Relaxed structures: Fm-3m CaO(100) on Fm-3m BaF2(110)

9 cells of CaO(100) on 4 of BaF2(110), with [01-2] along [1-1-1]; the film is strained by +4.9% and −1.1% in the plane and −0.7% along its normal. The learned potential PET-MAD placed the film on the substrate, for up to three pairs of terminations. DFT then relaxed up to 6 Å on each side of the interface, with the rest of the substrate held and the rest of the film rigid, and the same atoms of each slab alone.

The interface (36 Ba, 72 Ca, 72 F and 72 O atoms), relaxed in r2SCAN+rVV10:
252
Lattice="8.7048 6.1552 0 -8.7048 6.1552 0 0 0 50.4" pbc="T T F"
F -6.527 4.73 6.907
F -2.175 4.73 6.907
F 2.177 4.73 6.907
F 6.53 4.73 6.907
F -6.528 7.579 6.917
F -2.176 7.579 6.917
F 2.176 7.579 6.917
F 6.529 7.579 6.917
Ba -0.001 0 6.994
Ba -4.354 6.155 6.994
Ba -0.001 6.155 6.994
Ba 4.351 6.155 6.994
Ba -2.179 3.079 8.972
Ba 2.174 3.079 8.972
Ba -2.179 9.234 8.972
Ba 2.174 9.234 8.972
F 0 1.529 9.052
F -4.354 4.629 9.05
F -0.001 4.629 9.05
F 4.351 4.629 9.05
F -4.352 7.684 9.052
F 0 7.684 9.052
F 4.353 7.684 9.052
F -0.001 10.784 9.05
Ba -0.002 0 11.246
F -2.177 1.545 11.214
F 2.175 1.545 11.214
F -2.175 4.61 11.214
F 2.177 4.61 11.214
Ba -4.354 6.156 11.246
Ba -0.002 6.156 11.246
Ba 4.351 6.156 11.246
F -2.177 7.7 11.214
F 2.175 7.7 11.214
F -2.175 10.765 11.214
F 2.177 10.765 11.214
F 0 1.539 13.412
Ba -2.176 3.078 13.412
Ba 2.176 3.078 13.412
F -4.352 4.616 13.412
F 0 4.616 13.412
F 4.352 4.616 13.412
F -4.352 7.694 13.412
F 0 7.694 13.412
F 4.352 7.694 13.412
Ba -2.176 9.233 13.412
Ba 2.176 9.233 13.412
F 0 10.772 13.412
Ba 0 0 15.588
F -2.176 1.539 15.588
F 2.176 1.539 15.588
F -6.529 4.616 15.588
F -2.176 4.616 15.588
F 2.176 4.616 15.588
F 6.529 4.616 15.588
Ba -4.352 6.155 15.588
Ba 0 6.155 15.588
Ba 4.352 6.155 15.588
F -2.176 7.694 15.588
F 2.176 7.694 15.588
F 0 1.539 17.764
Ba -2.176 3.078 17.764
Ba 2.176 3.078 17.764
F -4.352 4.616 17.764
F 0 4.616 17.764
F 4.352 4.616 17.764
F -4.352 7.694 17.764
F 0 7.694 17.764
F 4.352 7.694 17.764
Ba -2.176 9.233 17.764
Ba 2.176 9.233 17.764
F 0 10.772 17.764
Ba 0.004 0.019 19.909
F -6.504 4.618 19.94
Ba -0.016 6.127 19.943
Ba 4.363 6.135 19.937
Ba -4.352 6.173 19.929
F -2.173 1.542 19.971
F 2.186 1.573 19.976
F -2.178 4.601 19.974
F 2.151 4.582 20.018
F -2.182 7.697 19.985
F 2.19 7.693 19.969
F -2.184 10.746 19.983
F 0.034 10.698 21.901
F -4.394 4.624 22.047
F 0.067 7.738 21.972
F 0.073 1.521 22.13
F 4.35 4.553 22.112
F 4.341 7.664 22.064
Ba 2.22 9.23 22.145
Ba -2.177 3.035 22.248
Ba 2.121 3.096 22.218
F -4.356 7.765 22.16
Ba -2.111 9.198 22.228
F -0.05 4.696 22.262
F 6.681 7.401 24.102
Ba -0.104 11.986 24.132
Ba -4.131 6.138 24.173
Ba 4.435 6.074 24.201
Ba 0.415 6.621 24.256
F 2.082 4.659 24.392
F -1.976 7.357 24.419
F 0.418 9.414 24.41
F -3.133 3.927 24.544
F 6.371 4.527 24.458
F -6.5 6.737 24.534
F 2.683 7.81 24.484
Ca -3.481 3.962 26.834
O -4.042 6.507 26.812
O 0.765 7.131 26.839
Ca 0.334 9.521 26.794
O -0.153 11.968 26.808
Ca -0.695 2.086 26.902
O -1.056 4.435 26.918
Ca 1.385 4.657 26.875
O 3.799 5.132 26.857
Ca -6.455 6.187 26.915
Ca -1.682 6.878 26.938
Ca 3.175 7.627 26.901
O 1.778 2.391 27.006
Ca 6.189 5.37 26.96
O 5.604 7.791 26.974
Ca -4.486 8.909 26.959
O 2.754 9.954 26.962
O -2.103 9.189 27.069
O -0.649 2.025 29.228
O -3.519 4.091 29.234
Ca -1.112 4.437 29.237
O 1.331 4.779 29.237
Ca 3.719 5.138 29.243
Ca -4.027 6.454 29.246
Ca 0.809 7.155 29.232
O 3.199 7.509 29.237
O -4.512 8.873 29.247
O 0.343 9.557 29.232
Ca 2.741 9.916 29.247
Ca -0.141 11.941 29.245
Ca 1.775 2.378 29.275
O 6.157 5.448 29.266
O -6.444 6.148 29.254
O -1.62 6.807 29.254
Ca 5.642 7.841 29.259
Ca -2.065 9.208 29.296
Ca -0.635 2.033 31.619
O 1.783 2.375 31.619
Ca -3.536 4.085 31.619
O -1.118 4.427 31.619
Ca 1.3 4.769 31.619
O 3.718 5.111 31.619
Ca 6.136 5.453 31.619
Ca -6.438 6.137 31.619
O -4.02 6.479 31.619
Ca -1.602 6.821 31.619
O 0.816 7.163 31.619
Ca 3.234 7.505 31.619
O 5.652 7.847 31.619
Ca -4.504 8.873 31.619
O -2.086 9.214 31.619
Ca 0.332 9.556 31.619
O 2.75 9.898 31.619
O -0.151 11.95 31.619
O -0.635 2.033 33.997
Ca 1.783 2.375 33.997
O -3.536 4.085 33.997
Ca -1.118 4.427 33.997
O 1.3 4.769 33.997
Ca 3.718 5.111 33.997
O 6.136 5.453 33.997
O -6.438 6.137 33.997
Ca -4.02 6.479 33.997
O -1.602 6.821 33.997
Ca 0.816 7.163 33.997
O 3.234 7.505 33.997
Ca 5.652 7.847 33.997
O -4.504 8.873 33.997
Ca -2.086 9.214 33.997
O 0.332 9.556 33.997
Ca 2.75 9.898 33.997
Ca -0.151 11.95 33.997
Ca -0.635 2.033 36.376
O 1.783 2.375 36.376
Ca -3.536 4.085 36.376
O -1.118 4.427 36.376
Ca 1.3 4.769 36.376
O 3.718 5.111 36.376
Ca 6.136 5.453 36.376
Ca -6.438 6.137 36.376
O -4.02 6.479 36.376
Ca -1.602 6.821 36.376
O 0.816 7.163 36.376
Ca 3.234 7.505 36.376
O 5.652 7.847 36.376
Ca -4.504 8.873 36.376
O -2.086 9.214 36.376
Ca 0.332 9.556 36.376
O 2.75 9.898 36.376
O -0.151 11.95 36.376
O -0.635 2.033 38.755
Ca 1.783 2.375 38.755
O -3.536 4.085 38.755
Ca -1.118 4.427 38.755
O 1.3 4.769 38.755
Ca 3.718 5.111 38.755
O 6.136 5.453 38.755
O -6.438 6.137 38.755
Ca -4.02 6.479 38.755
O -1.602 6.821 38.755
Ca 0.816 7.163 38.755
O 3.234 7.505 38.755
Ca 5.652 7.847 38.755
O -4.504 8.873 38.755
Ca -2.086 9.214 38.755
O 0.332 9.556 38.755
Ca 2.75 9.898 38.755
Ca -0.151 11.95 38.755
Ca -0.633 2.035 41.126
O 1.782 2.375 41.119
Ca -3.534 4.087 41.126
O -1.12 4.427 41.119
Ca 1.302 4.771 41.126
O 3.716 5.111 41.119
Ca 6.138 5.455 41.126
Ca -6.436 6.138 41.126
O -4.021 6.478 41.119
Ca -1.6 6.822 41.126
O 0.815 7.162 41.119
Ca 3.236 7.506 41.126
O 5.651 7.846 41.119
Ca -4.501 8.874 41.126
O -2.087 9.214 41.119
Ca 0.334 9.558 41.126
O 2.749 9.898 41.119
O -0.152 11.95 41.119
O -0.635 2.03 43.437
O -3.536 4.082 43.437
O 1.3 4.766 43.437
O 6.136 5.45 43.437
O -6.438 6.134 43.437
O -1.602 6.818 43.437
O 3.234 7.502 43.437
O -4.503 8.87 43.437
O 0.333 9.553 43.437
Ca 1.784 2.375 43.462
Ca -1.117 4.427 43.462
Ca 3.719 5.111 43.462
Ca -4.019 6.479 43.462
Ca 0.817 7.162 43.462
Ca 5.653 7.846 43.462
Ca -2.085 9.214 43.462
Ca 2.751 9.898 43.462
Ca -0.15 11.95 43.462

The strained slab of Fm-3m CaO(100) alone (72 Ca and 72 O atoms), relaxed in r2SCAN+rVV10:
144
Lattice="8.7048 6.1552 0 -8.7048 6.1552 0 0 0 30.24" pbc="T T F"
Ca -0.634 2.026 6.855
O 1.784 2.367 6.872
Ca -3.536 4.078 6.855
O -1.118 4.419 6.872
Ca 1.3 4.761 6.855
O 3.718 5.103 6.872
Ca 6.136 5.445 6.855
Ca -6.437 6.129 6.855
O -4.019 6.471 6.872
Ca -1.601 6.813 6.855
O 0.816 7.154 6.872
Ca 3.235 7.497 6.855
O 5.652 7.838 6.872
Ca -4.503 8.865 6.855
O -2.085 9.206 6.872
Ca 0.333 9.549 6.855
O 2.751 9.89 6.872
O -0.151 11.942 6.872
O -0.634 2.026 9.177
Ca 1.784 2.368 9.187
O -3.536 4.077 9.177
Ca -1.118 4.42 9.187
O 1.3 4.761 9.177
Ca 3.718 5.103 9.187
O 6.136 5.445 9.177
O -6.437 6.129 9.177
Ca -4.019 6.471 9.187
O -1.602 6.813 9.177
Ca 0.817 7.155 9.187
O 3.234 7.497 9.177
Ca 5.652 7.839 9.187
O -4.503 8.865 9.177
Ca -2.085 9.207 9.187
O 0.333 9.549 9.177
Ca 2.751 9.891 9.187
Ca -0.151 11.943 9.187
Ca -0.634 2.026 11.552
O 1.784 2.368 11.552
Ca -3.536 4.078 11.552
O -1.118 4.42 11.552
Ca 1.3 4.762 11.552
O 3.718 5.104 11.552
Ca 6.136 5.446 11.552
Ca -6.437 6.13 11.552
O -4.019 6.471 11.552
Ca -1.601 6.814 11.552
O 0.816 7.155 11.552
Ca 3.235 7.497 11.552
O 5.653 7.839 11.552
Ca -4.503 8.865 11.552
O -2.085 9.207 11.552
Ca 0.333 9.549 11.552
O 2.751 9.891 11.552
O -0.151 11.943 11.552
O -0.634 2.026 13.931
Ca 1.784 2.368 13.931
O -3.536 4.078 13.931
Ca -1.118 4.42 13.931
O 1.3 4.762 13.931
Ca 3.718 5.104 13.931
O 6.136 5.446 13.931
O -6.437 6.13 13.931
Ca -4.019 6.471 13.931
O -1.601 6.814 13.931
Ca 0.816 7.155 13.931
O 3.235 7.497 13.931
Ca 5.653 7.839 13.931
O -4.503 8.865 13.931
Ca -2.085 9.207 13.931
O 0.333 9.549 13.931
Ca 2.751 9.891 13.931
Ca -0.151 11.943 13.931
Ca -0.634 2.026 16.31
O 1.784 2.368 16.31
Ca -3.536 4.078 16.31
O -1.118 4.42 16.31
Ca 1.3 4.762 16.31
O 3.718 5.104 16.31
Ca 6.136 5.446 16.31
Ca -6.437 6.13 16.31
O -4.019 6.471 16.31
Ca -1.601 6.814 16.31
O 0.816 7.155 16.31
Ca 3.235 7.497 16.31
O 5.653 7.839 16.31
Ca -4.503 8.865 16.31
O -2.085 9.207 16.31
Ca 0.333 9.549 16.31
O 2.751 9.891 16.31
O -0.151 11.943 16.31
O -0.634 2.026 18.689
Ca 1.784 2.368 18.689
O -3.536 4.078 18.689
Ca -1.118 4.42 18.689
O 1.3 4.762 18.689
Ca 3.718 5.104 18.689
O 6.136 5.446 18.689
O -6.437 6.13 18.689
Ca -4.019 6.471 18.689
O -1.601 6.814 18.689
Ca 0.816 7.155 18.689
O 3.235 7.497 18.689
Ca 5.653 7.839 18.689
O -4.503 8.865 18.689
Ca -2.085 9.207 18.689
O 0.333 9.549 18.689
Ca 2.751 9.891 18.689
Ca -0.151 11.943 18.689
Ca -0.632 2.028 21.06
O 1.782 2.368 21.052
Ca -3.534 4.079 21.06
O -1.119 4.419 21.052
Ca 1.302 4.763 21.06
O 3.717 5.103 21.052
Ca 6.138 5.447 21.06
Ca -6.435 6.131 21.06
O -4.021 6.471 21.052
Ca -1.599 6.815 21.06
O 0.815 7.155 21.052
Ca 3.236 7.499 21.06
O 5.651 7.839 21.052
Ca -4.501 8.867 21.06
O -2.086 9.207 21.052
Ca 0.335 9.551 21.06
O 2.75 9.891 21.052
O -0.152 11.942 21.052
O -0.634 2.023 23.37
Ca 1.785 2.368 23.396
O -3.536 4.075 23.37
Ca -1.117 4.419 23.396
O 1.3 4.759 23.37
Ca 3.719 5.103 23.396
O 6.136 5.443 23.37
O -6.437 6.127 23.37
Ca -4.018 6.471 23.396
O -1.601 6.81 23.37
Ca 0.818 7.155 23.396
O 3.235 7.494 23.37
Ca 5.654 7.839 23.396
O -4.503 8.862 23.37
Ca -2.084 9.207 23.396
O 0.333 9.546 23.37
Ca 2.752 9.891 23.396
Ca -0.15 11.943 23.396
